Relaxed surfaces of ZrO (P-62m)

Miller indices refer to the conventional cell with roughly a = 5.2 Å, c = 3.2 Å. A slab's termination, or an adsorbate's site, needn't be the most stable one. Unless it was free, the lattice is the bulk crystal's, which may come from another functional.

A (10-11) slab with O2 beyond the crystal's formula (26 O and 24 Zr atoms), relaxed in LDA:
50
Lattice="5.2154 0 0 0 10.9948 0 0 0 27.8739" pbc="T T F"
O 4.245 0.327 8.769
O 4.106 3.448 9.199
O 1.582 8.982 9.212
Zr 5.033 5.158 9.676
Zr 2.605 10.716 9.675
Zr 5.072 1.812 10.02
O 1.952 1.793 10.12
O 4.619 7.302 10.055
Zr 2.516 7.401 10.119
Zr 2.473 3.884 10.48
Zr 5.156 9.406 10.509
O 1.455 5.837 11.104
O 4.074 0.298 11.209
O 4.049 5.054 11.581
O 1.456 10.589 11.597
Zr 2.491 1.451 12.237
Zr 5.112 6.946 12.198
O 2.002 3.58 12.649
O 4.646 9.078 12.637
Zr 5.099 3.584 12.664
Zr 2.522 9.081 12.652
Zr 5.127 0.215 13.096
Zr 2.499 5.702 13.062
O 4.051 2.066 13.706
O 1.451 7.56 13.669
O 1.451 1.372 14.205
O 4.051 6.866 14.168
Zr 2.499 3.23 14.812
Zr 5.127 8.717 14.778
Zr 5.099 5.349 15.209
O 2.002 5.353 15.225
Zr 2.522 10.847 15.222
O 4.646 10.849 15.237
Zr 2.491 7.482 15.637
Zr 5.112 1.987 15.676
O 4.049 3.879 16.293
O 1.456 9.338 16.276
O 4.074 8.634 16.665
O 1.455 3.096 16.77
Zr 2.473 5.048 17.394
Zr 5.156 10.521 17.365
Zr 2.516 1.531 17.755
O 4.619 1.631 17.819
O 1.952 7.14 17.754
Zr 5.072 7.121 17.854
Zr 5.033 3.775 18.198
Zr 2.605 9.211 18.199
O 4.106 5.485 18.675
O 1.582 10.945 18.662
O 4.245 8.606 19.105

A (10-11) slab with O4 beyond the crystal's formula (28 O and 24 Zr atoms), relaxed in LDA:
52
Lattice="5.2154 0 0 0 10.9948 0 0 0 27.8739" pbc="T T F"
O 4.28 0.3 8.794
O 1.666 5.803 8.791
O 4.146 3.496 9.185
O 1.541 8.994 9.185
Zr 5.209 5.197 9.666
Zr 2.604 10.693 9.666
Zr 5.064 1.827 10.022
Zr 2.456 7.323 10.023
O 1.944 1.788 10.102
O 4.551 7.288 10.103
Zr 2.532 3.902 10.498
Zr 5.14 9.399 10.497
O 4.07 0.315 11.209
O 1.462 5.81 11.208
O 4.049 5.089 11.58
O 1.443 10.586 11.579
Zr 2.481 1.445 12.219
Zr 5.089 6.943 12.219
O 2.021 3.572 12.629
O 4.629 9.069 12.628
Zr 5.11 3.59 12.657
Zr 2.502 9.087 12.657
Zr 5.115 0.209 13.09
Zr 2.507 5.707 13.09
O 4.053 2.067 13.677
O 1.445 7.564 13.678
O 1.445 1.368 14.196
O 4.053 6.866 14.197
Zr 2.507 3.226 14.784
Zr 5.115 8.723 14.784
Zr 5.11 5.342 15.217
O 2.021 5.361 15.245
Zr 2.502 10.84 15.217
O 4.629 10.858 15.246
Zr 5.089 1.99 15.655
Zr 2.481 7.487 15.655
O 4.049 3.843 16.294
O 1.443 9.341 16.295
O 1.462 3.122 16.666
O 4.07 8.618 16.665
Zr 2.532 5.031 17.376
Zr 5.14 10.528 17.377
O 4.551 1.645 17.771
O 1.944 7.145 17.772
Zr 2.456 1.609 17.851
Zr 5.064 7.105 17.852
Zr 5.209 3.736 18.208
Zr 2.604 9.234 18.208
O 4.146 5.436 18.689
O 1.541 10.933 18.689
O 1.666 3.13 19.082
O 4.28 8.632 19.08

A (10-11) slab (15 O and 15 Zr atoms), relaxed in LDA:
30
Lattice="5.2154 0 0 2.6077 5.4974 0 0 0 27.3936" pbc="T T F"
O 4.24 3.445 7.696
Zr 5.143 5.185 8.155
O 2.108 1.806 8.555
Zr 5.22 1.894 8.593
Zr 2.59 3.901 8.96
O 4.164 0.335 9.589
O 4.162 5.064 10.068
Zr 2.607 1.453 10.691
O 2.118 3.587 11.12
Zr 5.216 3.585 11.134
Zr 5.218 0.21 11.545
O 4.157 2.064 12.169
O 1.546 1.37 12.651
Zr 2.608 3.229 13.267
Zr 5.216 5.359 13.697
O 7.335 5.359 13.697
Zr 5.216 1.992 14.127
O 4.154 3.851 14.742
O 1.55 3.157 15.225
Zr 2.61 5.012 15.849
Zr 2.608 1.637 16.26
O 4.725 1.635 16.273
Zr 5.215 3.769 16.703
O 1.555 0.158 17.326
O 6.772 4.887 17.804
Zr 5.197 1.321 18.433
Zr 2.612 3.327 18.801
O 4.715 3.415 18.839
Zr 2.535 0.037 19.238
O 1.632 1.776 19.698

A (10-11) slab with O2 beyond the crystal's formula (14 O and 12 Zr atoms), relaxed in LDA:
26
Lattice="5.2154 0 0 2.6077 5.4974 0 0 0 25.7795" pbc="T T F"
O 6.845 4.656 7.744
O 4.241 3.451 8.191
Zr 5.232 5.193 8.623
O 2.068 1.799 9.068
Zr 5.206 1.949 9.113
Zr 2.585 3.925 9.409
O 4.168 0.363 10.066
O 4.117 5.083 10.541
Zr 2.582 1.451 11.177
O 2.111 3.583 11.59
Zr 5.203 3.585 11.611
Zr 5.202 0.209 12.031
O 4.141 2.064 12.642
O 1.533 1.371 13.138
Zr 2.595 3.226 13.749
Zr 5.203 5.348 14.169
O 7.327 5.349 14.189
Zr 5.19 1.984 14.602
O 4.117 3.85 15.238
O 1.56 3.071 15.713
Zr 2.585 5.008 16.371
Zr 2.598 1.486 16.667
O 4.675 1.636 16.712
Zr 5.232 3.739 17.156
O 4.241 5.482 17.589
O 6.845 4.276 18.036

A (10-11) slab with Zr2 beyond the crystal's formula (13 O and 15 Zr atoms), relaxed in LDA:
28
Lattice="5.2154 0 0 2.6077 5.4974 0 0 0 27.3936" pbc="T T F"
O 4.252 3.383 7.682
Zr 5.141 5.136 8.174
O 2.152 1.715 8.561
Zr 5.232 1.873 8.591
Zr 2.588 3.821 8.984
O 4.065 5.077 10.039
Zr 2.609 1.424 10.707
O 2.149 3.569 11.134
Zr 5.23 3.595 11.101
Zr 5.211 0.201 11.543
O 4.161 2.076 12.188
O 1.546 1.373 12.668
Zr 2.609 3.225 13.268
Zr 5.219 5.359 13.697
O 7.337 5.359 13.697
Zr 5.216 1.996 14.126
O 4.154 3.848 14.726
O 1.553 3.146 15.205
Zr 2.603 5.021 15.85
Zr 2.623 1.626 16.293
O 4.756 1.652 16.26
Zr 5.217 3.798 16.687
O 1.457 0.145 17.354
Zr 5.196 1.401 18.409
Zr 2.624 3.349 18.803
O 4.76 3.506 18.833
Zr 2.533 0.085 19.219
O 1.645 1.838 19.711
